Relaxed structures: amorphous SiO2/HfO2 with an oxide layer of 75% Na and 25% Zr

Each slab has the added oxide between SiO2 below and HfO2 above. Learned potentials melted, quenched and relaxed it. DFT then relaxed only its middle, for up to 12 steps.

A slab (Hf24Na6O103Si24Zr2), relaxed in r2SCAN:
159
Lattice="10.5 0 0 0 10.5 0 0 0 29" pbc="T T F"
O 4.485 0.013 5.017
O 4.401 7.62 5.079
O 4.502 2.638 5.563
Si 3.951 9.093 5.615
O 2.312 8.982 5.657
O 3.802 5.15 5.759
Si 5.057 1.201 6.014
O 6.688 1.162 6.179
O 2.048 3.235 6.391
Si 3.596 3.694 6.407
Si 4.222 6.594 6.36
O 0.42 6.954 6.794
Si 1.615 8.083 6.866
O 10.227 4.294 7.016
O 8.996 0.065 7.066
O 5.656 6.439 7.102
O 4.698 9.013 7.079
O 8.428 6.353 7.292
O 2.917 7.122 7.275
Si 7.608 0.792 7.495
O 4.47 0.941 7.531
Si 0.862 3.185 7.491
Si 9.959 5.845 7.533
O 0.477 1.61 7.674
O 0.916 9.347 7.667
Si 10.395 0.1 7.928
O 4.059 3.789 7.955
Si 6.963 6.134 7.995
Si 5.059 10.08 8.227
O 6.933 4.547 8.285
O 8.03 2.126 8.366
O 6.671 10.283 8.394
O 1.39 3.783 8.918
Si 7.315 3.278 9.134
O 10.227 5.782 9.125
Si 4.42 3.309 9.444
O 6.776 6.819 9.444
O 9.931 0.012 9.484
O 5.901 2.603 9.584
O 4.334 9.724 9.625
O 3.385 2.24 10.032
Si 0.882 5.001 9.985
O 8.482 3.553 10.192
O 8.771 8.219 10.188
O 4.543 4.539 10.534
O 1.763 6.334 10.509
Si 9.596 9.524 10.732
Na 4.655 6.785 10.795
Si 7.713 7.164 10.755
O 0.553 8.861 11.109
O 0.371 4.234 11.293
Si 4.025 9.738 11.265
O 8.465 5.874 11.424
Si 1.583 7.671 11.526
O 3.136 8.345 11.508
Na 6.701 1.478 11.565
Si 8.319 4.275 11.616
Si 3.242 2.032 11.652
O 3.055 0.436 11.779
O 8.566 10.246 11.778
O 6.755 3.954 11.897
O 6.667 7.654 11.859
O 5.435 9.955 11.99
Si 5.155 4.16 12.071
O 4.664 2.594 12.3
O 2.168 2.974 12.303
Si 0.517 3.169 12.614
O 0.194 1.518 12.678
O 9.159 3.512 12.74
O 1.153 7.171 12.986
Hf 7.18 9.306 13.033
O 4.872 5.34 13.061
Na 7.328 6.247 13.647
O 8.637 8.136 13.619
Na 3.024 6.387 14.137
Si 0.173 0.909 14.206
O 0.679 3.682 14.183
Hf 10.239 7.497 14.498
O 0.288 9.783 14.454
O 7.059 3.954 14.637
O 9.447 5.724 14.57
O 1.722 1.228 14.821
O 6.584 9.765 14.803
Hf 9.02 3.766 14.905
O 9.504 1.676 15.023
O 3.534 4.439 15.226
Zr 5.456 4.897 15.447
O 5.884 6.83 15.357
O 4.006 9.271 15.383
O 1.654 7.708 15.598
Zr 2.211 9.807 15.644
Hf 2.154 3.115 15.711
Hf 5.732 8.597 16.332
Na 5.497 1.276 16.467
O 3.446 2.085 16.812
O 1.229 5.356 16.782
O 10.026 7.461 16.796
O 8.896 3.979 16.869
Si 1.127 6.979 17.011
O 0.943 2.58 17.218
O 5.852 4.312 17.247
O 7.471 8.863 17.401
O 2.224 10.201 17.542
Na 9.648 1.007 17.749
O 4.809 7.427 17.917
O 5.155 9.945 17.932
Hf 0.04 4.257 18.087
O 7.044 1.576 18.217
O 1.86 7.649 18.243
Hf 7.39 3.511 18.34
Hf 8.645 7.55 18.428
O 7.49 6.001 18.461
Hf 2.506 1.567 18.573
Hf 3.467 8.77 18.815
O 10.161 5.956 19.088
Hf 6.869 10.182 19.084
O 9.246 3.086 19.247
Hf 5.529 5.975 19.241
O 3.736 5.248 19.315
O 8.909 9.965 19.328
O 1.351 3.605 19.476
O 0.927 0.984 19.784
O 6.228 3.972 19.834
O 3.316 0.039 19.897
O 3.759 2.499 19.921
O 6.66 8.383 19.948
O 9.102 7.734 20.397
O 3.402 7.929 20.582
Hf 2.786 4.35 20.742
Hf 0.036 2.538 20.812
Hf 9.973 9.561 21.129
Hf 5.36 2.601 21.197
Hf 10.182 6.092 21.172
O 5.989 6.296 21.187
O 6.208 0.47 21.281
O 1.664 5.84 21.425
Hf 2.567 0.749 21.66
O 9.757 4.174 21.707
Hf 7.429 7.792 21.742
O 9.716 1.006 21.803
O 1.815 2.677 21.833
O 4.449 4.301 21.935
O 7.237 2.881 21.998
O 1.282 9.804 21.964
O 0.195 7.715 22.212
Hf 2.287 7.873 22.216
O 8.493 6.214 22.448
O 8.372 9.472 22.359
O 4.283 1.492 22.484
Hf 8.005 1.13 22.919
O 3.403 9.605 22.916
Hf 5.323 10.057 22.898
Hf 5.091 6.014 22.958
Hf 8.129 4.257 23.133
O 5.889 8.085 23.068
O 3.337 6.746 23.46
O 6.475 5.016 23.932
O 8.728 2.601 24.037
O 6.563 0.438 24.088

A slab (Hf24Na6O103Si24Zr2), relaxed in r2SCAN:
159
Lattice="10.5 0 0 0 10.5 0 0 0 29" pbc="T T F"
O 0.985 2.749 5.484
O 1.237 5.369 5.611
O 4.037 5.784 5.682
O 2.299 7.861 5.836
O 2.121 0.061 5.858
O 10.129 0.573 5.859
O 9.185 4.072 6.066
Si 1.067 1.28 6.193
O 7.373 2.01 6.246
Si 0.334 4.105 6.181
O 6.572 4.59 6.17
Si 2.515 6.272 6.159
O 6.233 7.219 6.23
O 8.583 8.67 6.163
Si 5.492 5.781 6.496
Si 7.741 3.559 6.697
Si 1.964 9.177 6.733
O 6.373 9.893 6.703
Si 9.562 9.841 6.771
Si 7.108 8.425 6.862
Si 7.122 0.737 7.261
O 0.416 9.106 7.283
O 8.574 0.166 7.788
O 1.441 1.63 7.762
O 0.587 4.054 7.782
O 2.531 6.176 7.776
O 5.068 5.57 8.056
O 2.905 9.26 8.059
O 3.155 3.699 8.326
O 7.752 3.458 8.353
O 7.347 8.009 8.422
O 6.284 1.317 8.517
Si 1.657 3.068 8.498
Si 3.575 5.255 8.611
Si 7.272 2.389 9.46
Si 2.504 9.08 9.668
Si 7.566 8.721 9.882
O 1.028 9.68 9.895
O 1.034 2.744 9.957
O 8.879 9.651 10.009
O 8.762 2.053 10.072
O 3.685 5.455 10.197
O 6.243 9.582 10.162
O 2.413 7.602 10.372
O 3.637 9.902 10.433
Na 6.045 5.47 10.537
O 6.382 3.106 10.578
Si 10.201 2.28 10.81
O 7.784 7.509 10.946
Si 10.249 9.82 10.867
Si 5.061 10.087 11.17
Si 2.843 6.335 11.308
O 10.412 0.812 11.502
O 5.151 1.101 11.605
O 9.628 5.993 11.835
O 10.201 3.446 11.934
O 1.638 5.443 11.922
O 10.118 8.61 11.939
Si 5.876 2.52 12.121
Si 8.977 7.435 12.114
O 3.959 6.73 12.41
O 5.171 9.086 12.423
Si 0.161 4.928 12.486
O 4.766 3.519 12.652
O 7.115 2.172 13.029
Si 4.465 7.983 13.374
O 8.305 7.573 13.531
Na 3.25 2.13 13.787
Na 9.182 2.418 13.926
O 10.484 4.806 14.061
Na 5.354 5.122 14.106
O 3.146 8.543 14.078
O 5.622 7.474 14.364
Na 6.311 1.08 14.904
O 3.864 0.425 14.995
O 0.476 1.355 14.966
O 8.498 9.938 15.145
O 7.58 5 15.216
Zr 7.408 8.298 15.157
Si 3.228 9.54 15.412
O 8.044 2.493 15.918
O 5.425 3.195 15.859
Zr 9.833 5.538 15.895
O 0.992 6.578 15.92
Hf 10.354 10.397 15.881
Si 6.986 3.723 15.957
O 1.677 9.383 16.046
O 8.684 7.271 16.193
O 4.219 8.753 16.451
Na 1.356 2.486 17.145
O 9.944 3.97 17.29
O 6.871 8.989 17.493
O 9.983 1.037 17.576
O 6.958 3.93 17.634
Hf 1.411 7.571 17.609
O 3.361 1.438 17.74
O 3.243 6.44 17.741
O 6.716 1.298 17.814
Hf 5.034 2.425 17.834
O 6.561 6.575 17.896
O 10.283 8.946 17.912
Hf 8.543 2.515 17.953
O 10.094 6.408 17.981
Hf 4.858 7.814 18.054
Hf 8.414 7.736 18.23
O 2.606 8.901 18.618
O 4.77 4.025 19.004
O 1.565 3.989 19.06
Hf 6.715 10.365 19.243
Hf 3.245 0.115 19.285
Hf 10.303 4.939 19.301
Hf 3.106 5.235 19.343
Hf 6.664 5.16 19.299
Hf 10.099 10.434 19.317
O 5.015 9.307 19.373
O 8.533 3.9 19.512
O 8.393 9.216 19.615
O 8.514 1.232 19.706
O 1.426 6.509 19.74
O 1.382 0.865 19.758
O 5.018 1.301 19.755
O 8.315 6.448 19.802
O 4.908 6.463 19.82
O 3.179 0.035 21.427
O 6.688 0.039 21.425
O 10.189 0.038 21.42
O 3.177 5.287 21.429
O 6.686 5.292 21.425
O 10.184 5.292 21.431
O 3.182 2.559 21.627
O 6.684 2.563 21.617
O 10.183 2.566 21.619
O 3.192 7.812 21.624
O 6.691 7.815 21.615
O 10.194 7.813 21.623
Hf 1.431 1.445 21.91
Hf 4.934 1.448 21.912
Hf 8.436 1.447 21.906
Hf 1.441 6.696 21.917
Hf 4.941 6.699 21.91
Hf 8.44 6.699 21.911
Hf 3.183 4.031 23.012
Hf 6.686 4.033 23.006
Hf 10.183 4.031 23.012
Hf 3.192 9.281 23.012
Hf 6.693 9.281 23.007
Hf 10.194 9.284 23.008
O 1.435 0.07 23.381
O 4.937 0.072 23.38
O 8.445 0.072 23.376
O 1.429 2.879 23.439
O 4.937 2.883 23.437
O 8.432 2.882 23.435
O 1.435 5.32 23.389
O 4.933 5.323 23.378
O 8.432 5.324 23.384
O 1.445 8.128 23.444
O 4.947 8.131 23.439
O 8.44 8.132 23.437

A slab (Hf24Na6O103Si24Zr2), relaxed in r2SCAN:
159
Lattice="10.5 0 0 0 10.5 0 0 0 28" pbc="T T F"
O 5.09 1.649 5.126
O 2.459 2.173 5.142
O 3.092 10.142 5.109
O 7.808 2.2 5.391
O 2.63 7.328 5.416
Si 3.602 1.123 5.611
O 10.441 2.784 5.706
O 6.095 4.151 5.653
Si 6.279 2.517 5.843
O 2.141 4.635 5.799
O 9.418 0.23 5.87
O 0.182 6.115 5.862
Si 1.507 3.139 6.038
Si 3.26 8.761 5.959
Si 9.194 1.832 6.168
Si 1.749 6.162 6.192
O 4.846 8.746 6.183
O 8.343 5.433 6.298
O 9.32 8.074 6.426
Si 6.777 5.261 6.643
O 6.265 6.781 6.598
O 7.219 9.412 6.721
Si 9.443 6.507 6.798
Si 8.832 9.543 6.822
Si 6.088 8.315 7.089
O 3.617 1.126 7.242
O 6.202 2.205 7.442
O 2.619 8.9 7.437
O 1.699 2.822 7.633
O 8.988 1.961 7.792
O 1.749 6.509 7.799
O 6.53 4.688 8.143
Si 3.077 2.262 8.269
O 9.324 9.931 8.321
O 4.138 3.494 8.37
O 9.465 6.393 8.429
Si 5.746 3.326 8.52
Si 2.61 7.685 8.511
O 5.972 8.357 8.721
O 3.969 6.852 8.825
Si 9.287 0.901 8.973
Na 0.154 3.795 9.141
O 0.199 1.472 9.514
O 2.78 1.461 9.63
Si 5.116 7.507 9.812
O 2.05 8.198 9.902
O 5.979 2.864 10.04
O 8.177 0.996 10.11
Si 9.834 6.391 10.058
O 0.552 5.481 10.398
Si 1.453 1.171 10.496
O 5.812 6.267 10.585
O 10.056 7.968 10.554
O 8.447 5.785 10.706
Si 0.975 8.566 11.048
O 4.586 8.556 10.962
O 1.13 10.217 11.089
O 5.163 0.609 11.173
Si 5.551 2.196 11.487
Si 7.173 6.272 11.556
Si 8.251 1.139 11.72
O 1.54 2.274 11.671
O 7.386 7.885 11.709
Si 4.713 9.807 11.992
O 9.595 1.886 12.112
O 7.028 2.04 12.25
O 4.548 2.973 12.383
O 8.32 10.182 12.357
Na 4.569 5.161 12.54
O 1.298 8.206 12.583
Si 0.484 2.148 12.893
O 6.899 5.531 12.926
Si 7.475 8.94 12.884
O 3.586 10.033 13.107
O 5.894 9.431 13.157
Na 8.138 3.686 13.584
O 0.168 3.393 13.834
O 1.052 1.044 13.952
Zr 1.647 9.482 14.104
O 7.968 8.442 14.289
Na 3.394 2.96 14.372
Na 1.066 5.371 14.396
O 3.472 5.31 14.493
O 3.076 8.333 15.031
O 9.077 0.903 15.071
Na 7.104 6.401 15.132
Hf 4.801 9.521 15.097
O 0.114 9.022 15.188
Hf 10.418 2.286 15.666
O 3.504 0.372 15.751
O 8.917 3.666 15.811
Zr 8.792 9.596 15.802
Hf 3.483 6.494 15.951
O 1.486 3.568 16.136
O 5.281 7.666 16.057
O 6.399 10.397 16.065
O 1.524 6.656 16.408
O 1.044 0.764 16.815
O 7.79 7.898 16.801
O 6.519 4.364 16.97
O 8.564 0.345 17.632
Hf 8.437 3.91 17.65
O 3.603 4.642 17.558
Hf 3.099 0.646 17.689
O 4.763 1.913 17.793
O 10.063 2.607 17.929
Hf 6.475 0.551 17.973
Hf 1.626 4.058 17.973
O 9.399 5.614 18.022
O 3.575 7.431 17.991
O 10.124 8.762 18.006
O 4.688 9.84 18.05
Hf 1.523 7.668 18.078
Hf 5.511 7.917 18.139
Hf 5.26 3.791 18.271
Hf 10.411 0.463 18.369
Hf 8.624 7.386 18.409
O 1.896 9.705 18.736
O 2.159 2.293 18.77
O 7.101 2.509 18.758
O 6.826 6.3 18.824
O 1.561 5.886 18.903
O 7.014 9.229 18.877
O 0.424 0.686 20.432
O 5.673 0.681 20.444
O 0.419 4.181 20.433
O 5.669 4.176 20.446
O 0.421 7.683 20.434
O 5.67 7.672 20.446
O 2.953 0.68 20.628
O 8.201 0.679 20.638
O 2.949 4.185 20.631
O 8.196 4.176 20.646
O 2.951 7.683 20.63
O 8.199 7.678 20.641
Hf 1.835 2.432 20.912
Hf 7.085 2.426 20.933
Hf 1.834 5.933 20.914
Hf 7.085 5.927 20.932
Hf 1.836 9.433 20.914
Hf 7.088 9.428 20.928
Hf 4.419 0.679 22.025
Hf 9.677 0.679 22.023
Hf 4.418 4.18 22.027
Hf 9.676 4.177 22.025
Hf 4.418 7.679 22.027
Hf 9.675 7.679 22.024
O 0.472 2.432 22.39
O 3.272 2.431 22.441
O 5.714 2.426 22.405
O 0.471 5.93 22.391
O 3.272 5.933 22.446
O 5.715 5.925 22.405
O 0.47 9.434 22.389
O 3.271 9.431 22.449
O 5.714 9.428 22.395
O 8.529 2.426 22.458
O 8.53 5.93 22.454
O 8.528 9.43 22.454

A slab (Hf24Na6O103Si24Zr2), relaxed in r2SCAN:
159
Lattice="10.5 0 0 0 10.5 0 0 0 28" pbc="T T F"
O 4.387 8.602 5.014
O 2.157 7.042 5.154
O 7.006 9.18 5.179
O 1.742 9.541 5.232
O 4.971 0.527 5.425
O 9.665 8.575 5.442
Si 2.89 8.423 5.59
Si 5.517 9.542 5.731
O 10.315 5.756 5.834
O 5.868 2.868 5.869
O 2.182 4.626 5.894
O 7.888 6.806 5.938
O 10.125 0.453 5.962
O 8.047 4.34 6.039
Si 8.16 8.385 6.013
Si 1.388 6 6.132
Si 0.329 9.527 6.052
O 3.144 2.26 6.177
Si 4.702 1.822 6.336
O 0.4 2.81 6.353
Si 8.85 5.644 6.503
Si 1.938 3.24 6.657
Si 7.188 3.207 6.761
Si 9.874 1.693 6.934
O 8.286 2.009 6.916
O 3.113 8.473 7.207
O 5.635 9.435 7.344
O 8.072 8.752 7.607
O 0.643 9.047 7.59
O 1.496 6.551 7.663
O 4.987 1.571 7.928
O 8.966 5.626 8.126
Si 1.843 8.073 8.131
O 1.97 3.516 8.242
O 6.578 3.609 8.23
O 10.328 1.296 8.419
Si 6.776 9.222 8.471
O 6.874 0.237 9.115
Si 5.485 1.082 9.39
Si 0.813 1.256 9.714
Si 2.65 3.634 9.706
Si 5.894 3.882 9.656
O 4.236 4.082 9.666
Si 8.518 5.582 9.718
O 2.147 7.762 9.704
O 6.544 8.271 9.723
O 2.316 2.043 10.088
O 6.987 5.018 10.137
O 4.372 0.289 10.161
O 1.217 10.321 10.193
Na 8.215 1.603 10.308
O 6.034 2.375 10.294
O 8.708 7.078 10.307
O 9.597 4.658 10.495
O 10.338 2.085 10.687
O 1.743 4.509 10.72
O 4.536 6.949 10.865
Si 7.545 8.007 10.998
Si 3.098 7.571 11.058
O 8.302 9.44 11.368
Hf 2.902 0.38 11.562
Si 0.328 4.714 11.563
Na 0.136 8.66 11.562
O 2.924 9.001 11.747
O 6.921 7.275 12.247
Si 10.454 1.947 12.318
O 0.326 6.135 12.326
O 2.76 6.644 12.453
O 8.982 1.296 12.571
O 1.209 1.057 12.735
O 0.131 3.53 12.701
Si 8.336 10.286 12.814
Hf 5.12 6.592 12.875
O 4.232 0.647 12.969
O 6.806 0.184 13.11
O 5.336 4.705 13.243
Si 1.412 6.763 13.449
O 1.091 8.289 13.742
O 5.061 8.654 13.661
Si 5.346 10.25 13.67
O 9.232 9.472 13.795
O 1.548 5.791 14.705
O 4.765 6.525 14.925
O 4.47 2.486 15.14
Zr 0.383 9.886 15.06
Na 6.926 1.876 15.279
Na 1.204 2.944 15.309
Hf 4.948 4.402 15.257
O 5.428 10.427 15.287
O 2.071 0.42 15.507
O 9.771 1.04 15.579
Hf 4.995 8.382 15.842
Zr 3.764 1.014 16.329
O 6.53 4.065 16.302
O 0.122 8.649 16.524
O 3.286 4.565 16.56
O 3.124 7.811 16.559
Hf 2.041 6.159 16.674
O 6.516 7.784 16.846
O 10.402 3.427 17.095
Hf 9.387 1.724 17.428
O 4.281 9.745 17.45
O 7.414 1.816 17.472
O 3.3 2.148 17.798
O 0.451 6.258 17.857
O 10.294 0.235 18.334
Hf 6.971 3.783 18.314
O 8.318 5.415 18.433
O 5.646 5.411 18.469
O 3.056 6.168 18.509
Hf 10.368 8.777 18.471
Hf 6.945 6.937 18.605
Hf 3.539 8.124 18.606
Hf 3.602 4.095 18.657
Hf 10.288 4.563 18.73
Na 6.255 0.365 18.981
Na 1.995 0.798 19.178
O 5.295 3.02 19.238
O 8.854 3.048 19.198
O 1.682 3.63 19.238
O 8.618 8.172 19.162
O 1.727 8.638 19.219
O 5.38 8.127 19.311
O 3.491 4.463 20.883
O 6.993 4.46 20.883
O 10.49 4.463 20.882
O 3.498 9.709 20.878
O 6.992 9.712 20.881
O 10.499 9.714 20.878
O 3.494 1.935 21.069
O 6.989 1.935 21.074
O 10.491 1.937 21.076
O 3.492 7.184 21.079
O 6.996 7.182 21.071
O 10.488 7.186 21.077
Hf 1.742 3.053 21.362
Hf 5.241 3.054 21.364
Hf 8.74 3.052 21.364
Hf 1.741 8.3 21.361
Hf 5.245 8.3 21.363
Hf 8.741 8.302 21.362
Hf 3.494 0.465 22.46
Hf 6.991 0.467 22.465
Hf 10.493 0.465 22.462
Hf 3.489 5.714 22.469
Hf 6.992 5.716 22.466
Hf 10.487 5.715 22.467
O 1.739 4.419 22.838
O 5.239 4.422 22.839
O 8.739 4.422 22.837
O 1.746 9.669 22.833
O 5.245 9.672 22.835
O 8.746 9.675 22.83
O 1.746 1.611 22.885
O 5.239 1.615 22.892
O 8.74 1.615 22.891
O 1.735 6.861 22.891
O 5.244 6.863 22.89
O 8.738 6.867 22.897

A slab (Hf24Na6O103Si24Zr2), relaxed in r2SCAN:
159
Lattice="10.5 0 0 0 10.5 0 0 0 28" pbc="T T F"
O 1.002 2.716 5.127
O 2.278 7.878 5.148
O 2.104 0.169 5.189
O 9.487 4.816 5.244
O 1.642 5.239 5.255
O 3.65 2.209 5.392
O 10.461 9.365 5.451
Si 2.14 1.703 5.741
Si 0.465 4.179 5.669
Si 1.547 9.244 5.73
O 4.192 6.049 5.834
O 9.032 7.354 5.834
O 7.857 9.764 5.797
O 6.905 5.936 5.892
Si 2.596 6.413 5.853
O 5.622 3.816 5.991
Si 8.516 5.862 6.105
O 6.033 1.217 6.163
Si 4.952 2.414 6.339
Si 9.152 8.893 6.263
Si 5.515 5.344 6.506
Si 6.982 0.121 6.865
O 0.287 3.91 7.259
O 1.738 9.137 7.334
O 2.01 1.713 7.377
O 2.138 6.531 7.408
O 8.753 5.523 7.669
O 6.092 9.52 7.695
O 8.085 0.843 7.849
O 4.447 2.524 7.89
O 9.304 9.105 7.898
O 5.449 5.414 8.142
Si 2.284 7.912 8.23
O 3.814 0.083 8.257
Si 3.244 1.565 8.419
Si 9.769 4.477 8.359
O 3.886 8.082 8.479
Si 4.805 9.402 8.666
Si 8.903 10.331 8.945
O 9.051 3.318 9.2
O 10.296 5.551 9.485
Si 6.102 5.443 9.649
O 1.447 7.876 9.617
O 7.448 6.423 9.724
O 10.361 10.109 9.718
O 2.817 2.107 9.856
O 6.663 3.955 10.075
O 5.236 9.425 10.243
O 7.974 0.031 10.273
Na 2.013 5.246 10.338
Si 8.972 6.228 10.317
Si 0.298 8.705 10.452
Si 8.17 3.608 10.569
O 4.924 5.857 10.639
O 9.536 7.679 10.696
O 2.977 10.258 10.968
Si 2.557 1.315 11.25
O 8.743 4.957 11.345
O 0.961 1.299 11.515
O 8.357 2.351 11.491
Si 4.238 9.383 11.579
Si 8.129 0.759 11.75
O 0.782 9.099 11.928
O 3.948 7.829 11.956
Si 4.265 6.209 12.151
O 2.918 5.376 12.33
Si 0.497 0.109 12.54
O 3.304 1.988 12.479
O 9.392 0.212 12.602
O 6.915 0.671 12.761
O 4.503 10.072 13.003
Na 4.518 3.638 13.299
O 5.29 5.911 13.348
O 1.361 0.231 13.871
Hf 3.359 0.83 14.234
Na 4.691 8.14 14.328
Na 1.627 4.312 14.635
Na 6.995 5.169 14.573
O 6.654 9.052 14.732
Zr 6.883 0.732 14.772
O 5.122 1.689 14.889
O 8.101 2.344 15.13
O 8.448 6.777 15.178
O 2.66 2.443 15.336
Na 0.848 8.985 15.32
Si 7.907 8.296 15.384
O 9.02 9.485 15.454
O 3.32 9.738 15.47
O 7.292 0.625 16.913
O 7.57 4.542 16.892
Hf 8.688 2.733 16.959
Zr 3.702 2.776 16.973
O 10.082 4.38 16.999
O 2.347 4.638 16.966
O 7.572 8.088 17.036
O 4.897 4.47 17.054
O 2.366 7.722 17.106
O 9.98 1.022 17.221
O 4.905 7.769 17.154
Hf 8.852 6.144 17.295
O 10.104 7.942 17.252
Hf 3.673 9.436 17.347
O 4.491 0.876 17.37
Hf 8.853 9.776 17.542
Hf 3.568 6.129 17.624
O 2.154 2.489 18.303
O 2.03 9.858 18.424
O 7.409 2.61 18.548
Hf 6.116 0.92 18.626
Hf 0.976 4.388 18.551
Hf 6.287 4.389 18.584
Hf 1.002 7.885 18.646
Hf 0.837 1.024 18.719
Hf 6.284 7.934 18.685
O 7.455 6.207 18.776
O 10.163 6.093 19.001
O 7.403 9.693 18.986
O 4.959 2.744 19.085
O 2.17 6.113 19.054
O 4.934 6.123 19.147
O 4.888 9.568 19.107
O 10.227 2.763 19.161
O 10.16 9.691 19.158
O 0.829 0.929 20.778
O 6.075 0.925 20.766
O 0.832 4.427 20.785
O 6.079 4.432 20.769
O 0.829 7.922 20.778
O 6.077 7.924 20.773
O 3.549 0.918 20.966
O 8.804 0.928 20.968
O 3.554 4.421 20.975
O 8.805 4.424 20.972
O 3.552 7.918 20.972
O 8.803 7.926 20.966
Hf 4.665 2.67 21.25
Hf 9.922 2.676 21.267
Hf 4.671 6.171 21.26
Hf 9.923 6.175 21.263
Hf 4.666 9.67 21.255
Hf 9.92 9.675 21.258
Hf 2.084 0.917 22.363
Hf 7.332 0.924 22.352
Hf 2.087 4.418 22.368
Hf 7.332 4.424 22.355
Hf 2.084 7.916 22.363
Hf 7.335 7.925 22.355
O 0.793 2.669 22.741
O 6.04 2.677 22.718
O 0.792 6.176 22.74
O 6.042 6.176 22.734
O 0.793 9.674 22.729
O 6.04 9.68 22.724
O 3.236 2.664 22.785
O 8.48 2.673 22.787
O 3.236 6.166 22.79
O 8.482 6.176 22.781
O 3.235 9.667 22.788
O 8.482 9.675 22.781

A slab (Hf24Na6O103Si24Zr2), relaxed in r2SCAN:
159
Lattice="10.5 0 0 0 10.5 0 0 0 29" pbc="T T F"
O 3.56 4.599 5.413
O 1.228 3.155 5.616
O 5.62 2.829 5.74
O 6.222 5.467 5.668
O 1.014 5.761 5.766
O 0.452 0.403 6.011
O 6.392 0.08 6.125
Si 5.069 4.354 6.06
Si 2.032 4.522 6.065
O 8.871 6.285 6.081
O 6.923 8.059 6.189
O 0.21 8.219 6.271
Si 7.275 6.494 6.423
Si 0.953 1.858 6.577
Si 10.4 6.647 6.568
Si 6.131 1.59 6.692
Si 10.399 9.663 6.944
Si 7.186 9.444 7.003
O 8.786 9.761 7.114
O 2.431 1.623 7.187
O 7.603 1.926 7.251
O 10.278 2.245 7.631
O 4.848 4.446 7.667
O 2.263 4.556 7.677
O 5.017 1.381 7.845
O 8.531 4.134 8.007
O 7.056 6.276 8.014
Si 8.781 2.547 8.139
O 0.083 6.417 8.178
Si 3.51 1.493 8.379
O 0.661 9.747 8.389
O 6.623 9.384 8.539
Si 3.548 4.322 8.636
Si 7.683 5.137 8.945
O 3.064 0.186 9.188
O 3.448 2.837 9.284
Si 1.7 10.021 9.611
O 8.68 2.155 9.707
Si 10.313 6.087 9.739
O 6.802 4.001 9.84
O 3.549 5.398 9.817
O 8.766 5.715 9.991
O 6.365 1.214 10.134
Si 6.468 10.012 10.119
Na 9.387 0.057 10.211
O 0.961 5.049 10.257
O 2.119 8.666 10.312
Si 7.248 2.529 10.511
O 10.445 7.407 10.666
O 0.999 0.469 10.764
O 5.004 9.594 10.774
O 7.708 9.512 10.934
Si 2.425 5.304 10.982
Si 1.306 7.827 11.422
O 2.328 6.672 11.802
O 3.347 0.988 11.878
Si 1.738 1.13 12.1
O 7.508 2.656 12.086
O 2.878 4.227 12.068
Si 4.354 10.162 12.152
O 1.085 2.551 12.369
O 0.789 8.588 12.728
Na 8.584 8.652 12.797
O 3.324 9.133 12.929
O 5.485 0.144 13.14
Si 1.75 3.814 13.19
O 0.596 4.891 13.39
O 1.426 0.381 13.514
Si 7.842 2.285 13.675
Si 1.897 9.329 13.696
O 8.392 0.753 13.884
Na 4.389 2.104 14.018
O 8.821 3.432 14.28
O 2.57 3.407 14.526
O 6.97 8.483 14.483
O 6.511 2.193 14.609
Hf 6.575 10.465 14.85
O 9.623 7.303 15.017
Zr 9.925 5.008 15.069
O 1.731 8.901 15.186
Na 10.224 1.402 15.282
O 4.889 0.165 15.902
O 1.229 5.839 15.905
Hf 7.898 7.779 16.04
O 0.371 3.549 16.269
O 8.331 5.528 16.289
Na 7.211 3.4 16.366
Hf 0.787 7.653 16.406
Zr 2.492 4.192 16.485
O 7.702 9.797 16.573
O 4.031 5.404 16.791
O 8.996 2.087 17.316
O 2.158 0.437 17.525
O 3.517 2.667 17.535
O 6.601 7.077 17.584
Hf 4.225 0.648 17.674
O 9.562 7.555 17.691
O 2.172 7.742 17.725
O 6.2 1.476 17.976
O 10.149 10.296 18.075
Hf 8.088 0.537 18.237
Hf 10.401 3.134 18.225
Hf 5.101 5.858 18.329
O 1.7 4.245 18.428
Hf 8.302 5.877 18.378
O 6.725 4.519 18.467
Si 1.069 0.309 18.67
O 4.15 9.586 18.86
O 9.469 4.52 19.057
O 1.021 1.798 19.465
Hf 6.192 2.82 19.535
Hf 2.979 3.169 19.536
Hf 2.749 8.242 19.52
Na 6.167 8.664 19.526
O 4.529 4.327 19.609
Hf 9.834 8.482 19.608
O 8.173 9.614 19.569
O 4.371 6.983 19.809
O 1.246 9.707 19.836
O 4.426 1.723 19.907
O 7.888 1.839 19.917
O 8.263 6.989 19.98
O 0.95 7.163 20.042
O 2.744 2.953 21.639
O 6.247 2.956 21.636
O 9.738 2.959 21.64
O 2.76 8.202 21.632
O 6.253 8.205 21.632
O 9.746 8.207 21.638
O 2.749 0.427 21.828
O 6.253 0.43 21.827
O 9.751 0.429 21.83
O 2.752 5.675 21.831
O 6.252 5.677 21.834
O 9.752 5.681 21.842
Hf 1 1.543 22.121
Hf 4.5 1.544 22.116
Hf 8 1.548 22.119
Hf 1.005 6.79 22.121
Hf 4.504 6.793 22.118
Hf 8.001 6.796 22.124
Hf 2.75 4.207 23.224
Hf 6.249 4.207 23.224
Hf 9.748 4.208 23.228
Hf 2.754 9.455 23.217
Hf 6.253 9.458 23.216
Hf 9.752 9.459 23.222
O 1.002 0.102 23.647
O 4.502 0.106 23.642
O 8.004 0.108 23.644
O 0.994 2.911 23.594
O 4.499 2.913 23.591
O 7.993 2.914 23.597
O 4.498 5.356 23.649
O 1.009 8.161 23.588
O 4.508 8.164 23.59
O 7.998 8.166 23.596
O 1.004 5.353 23.654
O 7.999 5.358 23.654
